Trigonal CdIn4Bi4S from first principles

This crystal was modelled from CdIn4Sb4S (R3m; itself a constructed crystal) by replacing Sb by Bi.

How was it computed?
r2SCAN: meta-GGA DFT (our DFT code), gave the structure
PBEsol: plane-wave DFT (our DFT code), relaxed for itself
PET-OMAD-S: machine-learned potential, relaxed for itself

Computing times, on virtual CPUs of a shared AMD EPYC server
Method | k-points | One run
r2SCAN (our DFT code) | 6×6×6 | 2.3 min on 1 CPU
PBEsol (our DFT code) | 6×6×6 | 76 s on 1 CPU
r2SCAN+D4 (VASP) | 6×6×6 | not given
HSE06 (our DFT code) | 3×3×3 | 90 s on 2 CPUs
PET-OMAD-S | n/a | under 1 s on 1 CPU
One run is the wall time to compute the 10-atom cell from scratch, at fixed geometry with those k-points, plus any analysis of its bands, orbitals and charges, which differs between methods.

The formation energy's elemental references include the S8 molecule.

Where are the atoms?
data_CdIn4Bi4S
_symmetry_space_group_name_H-M 'R3m'
_symmetry_Int_Tables_number 160
_cell_length_a 4.692
_cell_length_b 4.692
_cell_length_c 56.65
_cell_angle_alpha 90
_cell_angle_beta 90
_cell_angle_gamma 120
loop_
_atom_site_label
_atom_site_fract_x
_atom_site_fract_y
_atom_site_fract_z
S1 0 0 0.3467
Cd1 0 0 0.0015
In1 0 0 0.1968
In2 0 0 0.3912
In3 0 0 0.5998
In4 0 0 0.7938
Bi1 0 0 0.1452
Bi2 0 0 0.5481
Bi3 0 0 0.7423
Bi4 0 0 0.9508

What does the calculation predict?
Property | r2SCAN | PBEsol | PET-OMAD-S
Formation energy (eV/atom) | −0.173 | −0.026 | −0.035
Volume per atom (Å³) | 36.00 | 35.33 | 35.34
Bulk modulus (GPa) | n/a | 37 | 36
Shear modulus (GPa) | n/a | 14 | 13
Debye temperature from elasticity (K) | n/a | 146 | 142
Highest TO phonon at Γ (cm⁻¹) | 279 | 272 | 276

It has no band gap in r2SCAN.

What is known of its stability?
At 0 K, r2SCAN finds no imaginary vibration at the zone centre.